Relaxed surfaces of PtNiSn (P63/mmc)

Miller indices refer to the conventional cell with roughly a = 4.3 Å, c = 5.5 Å. A slab's termination, or an adsorbate's site, needn't be the most stable one. Unless it was free, the lattice is the bulk crystal's, which may come from another functional.

A (0001) slab (8 Ni, 8 Pt and 8 Sn atoms), relaxed in RPBE with the first 16 atoms held:
24
Lattice="4.4454 0 0 0 7.6996 0 0 0 24.0943" pbc="T T F"
Sn 0 2.552 5.867
Sn 2.223 6.402 5.867
Ni 2.223 1.269 6.12
Ni 0 5.118 6.12
Pt 2.223 3.836 7.131
Pt 0 7.686 7.131
Sn 2.223 1.283 8.694
Ni 0 2.567 8.694
Sn 0 5.133 8.694
Ni 2.223 6.416 8.694
Pt 0 0 10.096
Pt 2.223 3.85 10.096
Ni 2.223 1.283 11.498
Sn 0 2.567 11.498
Ni 0 5.133 11.498
Sn 2.223 6.416 11.498
Pt 0 0 12.895
Pt 2.223 3.849 12.895
Ni 2.223 1.283 13.939
Ni 0 5.133 13.939
Pt 0 2.565 14.491
Pt 2.223 6.414 14.491
Sn 2.223 3.848 15.617
Sn 0 7.698 15.617

A (0001) slab (8 Ni, 8 Pt and 8 Sn atoms), relaxed in RPBE with the first 14 atoms held:
24
Lattice="4.4454 0 0 0 7.6996 0 0 0 24.0943" pbc="T T F"
Sn 2.223 3.849 5.973
Sn 0 7.699 5.973
Pt 0 2.565 7.099
Pt 2.223 6.415 7.099
Ni 2.223 1.283 7.652
Ni 0 5.133 7.652
Pt 0 0 8.694
Pt 2.223 3.85 8.694
Ni 2.223 1.283 10.096
Sn 0 2.567 10.096
Ni 0 5.133 10.096
Sn 2.223 6.416 10.096
Pt 0 0 11.498
Pt 2.223 3.85 11.498
Sn 2.223 1.28 12.796
Sn 0 5.13 12.796
Ni 0 2.563 12.966
Ni 2.223 6.413 12.966
Pt 2.223 3.83 14.437
Pt 0 7.68 14.437
Ni 2.223 1.261 15.389
Ni 0 5.111 15.389
Sn 0 2.545 15.725
Sn 2.223 6.395 15.725

A (0001) slab with H added as an adsorbate (1 H, 16 Ni, 16 Pt and 16 Sn atoms), relaxed in RPBE with the first 28 atoms held:
49
Lattice="4.4454 7.6996 0 -4.4454 7.6996 0 0 0 24.0943" pbc="T T F"
Sn 0 -0.001 5.973
Sn -2.223 3.849 5.973
Sn 2.223 3.849 5.973
Sn 0 7.699 5.973
Pt 0 2.565 7.099
Pt -2.223 6.415 7.099
Pt 2.223 6.415 7.099
Pt 0 10.265 7.099
Ni 0 5.133 7.652
Ni -2.223 8.983 7.652
Ni 2.223 8.983 7.652
Ni 0 12.833 7.652
Pt 0 0 8.694
Pt -2.223 3.85 8.694
Pt 2.223 3.85 8.694
Pt 0 7.7 8.694
Sn 0 2.567 10.096
Ni 0 5.133 10.096
Sn -2.223 6.416 10.096
Sn 2.223 6.416 10.096
Ni -2.223 8.983 10.096
Ni 2.223 8.983 10.096
Sn 0 10.266 10.096
Ni 0 12.833 10.096
Pt 0 0 11.498
Pt -2.223 3.85 11.498
Pt 2.223 3.85 11.498
Pt 0 7.7 11.498
Sn 0.011 5.14 12.798
Sn 2.229 8.985 12.796
Sn 0.005 12.837 12.796
Ni 2.242 6.428 12.89
Sn -2.21 8.991 12.912
Ni 0.007 2.57 12.962
Ni -2.217 6.422 12.962
Ni 0.01 10.272 12.987
Pt -2.197 3.866 14.41
Pt 2.221 3.863 14.395
Pt -4.402 7.726 14.43
Pt 0.01 7.693 14.395
Ni 0.014 5.142 15.389
Ni 2.204 9.014 15.381
Ni 0.016 12.802 15.381
Sn 0.003 2.584 15.736
Sn -2.207 6.411 15.736
Sn 2.247 6.431 15.667
Ni -2.269 8.957 15.664
Sn -0.057 10.234 15.756
H -1.697 9.286 17.05

A (0001) slab with H added as an adsorbate (1 H, 16 Ni, 16 Pt and 16 Sn atoms), relaxed in RPBE with the first 32 atoms held:
49
Lattice="4.4454 7.6996 0 -4.4454 7.6996 0 0 0 24.0943" pbc="T T F"
Sn 0 2.552 5.867
Sn -2.223 6.402 5.867
Sn 2.223 6.402 5.867
Sn 0 10.252 5.867
Ni 0 5.118 6.12
Ni -2.223 8.968 6.12
Ni 2.223 8.968 6.12
Ni 0 12.818 6.12
Pt 0 7.686 7.131
Pt -2.223 11.536 7.131
Pt 2.223 11.536 7.131
Pt 0 15.386 7.131
Ni 0 2.567 8.694
Sn 0 5.133 8.694
Ni -2.223 6.416 8.694
Ni 2.223 6.416 8.694
Sn -2.223 8.983 8.694
Sn 2.223 8.983 8.694
Ni 0 10.266 8.694
Sn 0 12.833 8.694
Pt 0 0 10.096
Pt -2.223 3.85 10.096
Pt 2.223 3.85 10.096
Pt 0 7.7 10.096
Sn 0 2.567 11.498
Ni 0 5.133 11.498
Sn -2.223 6.416 11.498
Sn 2.223 6.416 11.498
Ni -2.223 8.983 11.498
Ni 2.223 8.983 11.498
Sn 0 10.266 11.498
Ni 0 12.833 11.498
Pt 2.222 3.89 12.914
Pt 0.035 7.678 12.915
Pt 4.41 7.679 12.915
Pt 2.222 11.549 12.878
Ni 0.04 5.156 13.938
Ni 2.222 8.935 13.937
Ni -2.223 8.982 13.914
Ni -0.041 12.855 13.937
Pt -0.016 2.574 14.41
Pt -2.223 6.398 14.411
Pt 0.015 10.274 14.411
Pt 2.224 6.416 14.88
Sn -4.329 7.766 15.649
Sn -0.116 7.765 15.649
Sn -2.224 11.415 15.649
Sn 2.222 11.548 15.599
H 2.222 6.416 16.463

A (0001) slab with H added as an adsorbate (1 H, 16 Ni, 16 Pt and 16 Sn atoms), relaxed in RPBE with the first 32 atoms held:
49
Lattice="4.4454 7.6996 0 -4.4454 7.6996 0 0 0 24.0943" pbc="T T F"
Sn 0 2.552 5.867
Sn -2.223 6.402 5.867
Sn 2.223 6.402 5.867
Sn 0 10.252 5.867
Ni 0 5.118 6.12
Ni -2.223 8.968 6.12
Ni 2.223 8.968 6.12
Ni 0 12.818 6.12
Pt 0 7.686 7.131
Pt -2.223 11.536 7.131
Pt 2.223 11.536 7.131
Pt 0 15.386 7.131
Ni 0 2.567 8.694
Sn 0 5.133 8.694
Ni -2.223 6.416 8.694
Ni 2.223 6.416 8.694
Sn -2.223 8.983 8.694
Sn 2.223 8.983 8.694
Ni 0 10.266 8.694
Sn 0 12.833 8.694
Pt 0 0 10.096
Pt -2.223 3.85 10.096
Pt 2.223 3.85 10.096
Pt 0 7.7 10.096
Sn 0 2.567 11.498
Ni 0 5.133 11.498
Sn -2.223 6.416 11.498
Sn 2.223 6.416 11.498
Ni -2.223 8.983 11.498
Ni 2.223 8.983 11.498
Sn 0 10.266 11.498
Ni 0 12.833 11.498
Pt -2.199 3.825 12.943
Pt 2.198 3.864 12.881
Pt -4.378 7.66 12.912
Pt 0.032 7.691 12.943
Ni -2.204 8.96 13.933
Ni 2.252 8.965 13.937
Ni 0.028 12.826 13.933
Ni 0.026 5.117 13.983
Pt -0.021 10.277 14.393
Pt 0.025 2.529 14.453
Pt -2.217 6.412 14.526
Pt 2.266 6.412 14.453
H -0.975 5.694 15.365
Sn -4.435 7.692 15.644
Sn -2.217 11.545 15.603
Sn 0.174 7.839 15.715
Sn 2.189 11.327 15.715

A (0001) slab (16 Ni, 16 Pt and 16 Sn atoms), relaxed in RPBE with the first 32 atoms held:
48
Lattice="4.4454 7.6996 0 -4.4454 7.6996 0 0 0 24.0943" pbc="T T F"
Sn 0 2.552 5.867
Sn -2.223 6.402 5.867
Sn 2.223 6.402 5.867
Sn 0 10.252 5.867
Ni 0 5.118 6.12
Ni -2.223 8.968 6.12
Ni 2.223 8.968 6.12
Ni 0 12.818 6.12
Pt 0 7.686 7.131
Pt -2.223 11.536 7.131
Pt 2.223 11.536 7.131
Pt 0 15.386 7.131
Ni 0 2.567 8.694
Sn 0 5.133 8.694
Ni -2.223 6.416 8.694
Ni 2.223 6.416 8.694
Sn -2.223 8.983 8.694
Sn 2.223 8.983 8.694
Ni 0 10.266 8.694
Sn 0 12.833 8.694
Pt 0 0 10.096
Pt -2.223 3.85 10.096
Pt 2.223 3.85 10.096
Pt 0 7.7 10.096
Sn 0 2.567 11.498
Ni 0 5.133 11.498
Sn -2.223 6.416 11.498
Sn 2.223 6.416 11.498
Ni -2.223 8.983 11.498
Ni 2.223 8.983 11.498
Sn 0 10.266 11.498
Ni 0 12.833 11.498
Pt 2.222 3.85 12.904
Pt 0.001 7.698 12.904
Pt 4.444 7.699 12.904
Pt 2.222 11.549 12.905
Ni -0.001 5.132 13.936
Ni -2.223 8.982 13.936
Ni 2.222 8.982 13.936
Ni 0 12.831 13.935
Pt 0 2.565 14.482
Pt -2.223 6.416 14.482
Pt 2.224 6.415 14.482
Pt -0.001 10.265 14.483
Sn 0 -0.001 15.624
Sn 2.221 3.849 15.623
Sn 0 7.698 15.623
Sn 2.222 11.548 15.625
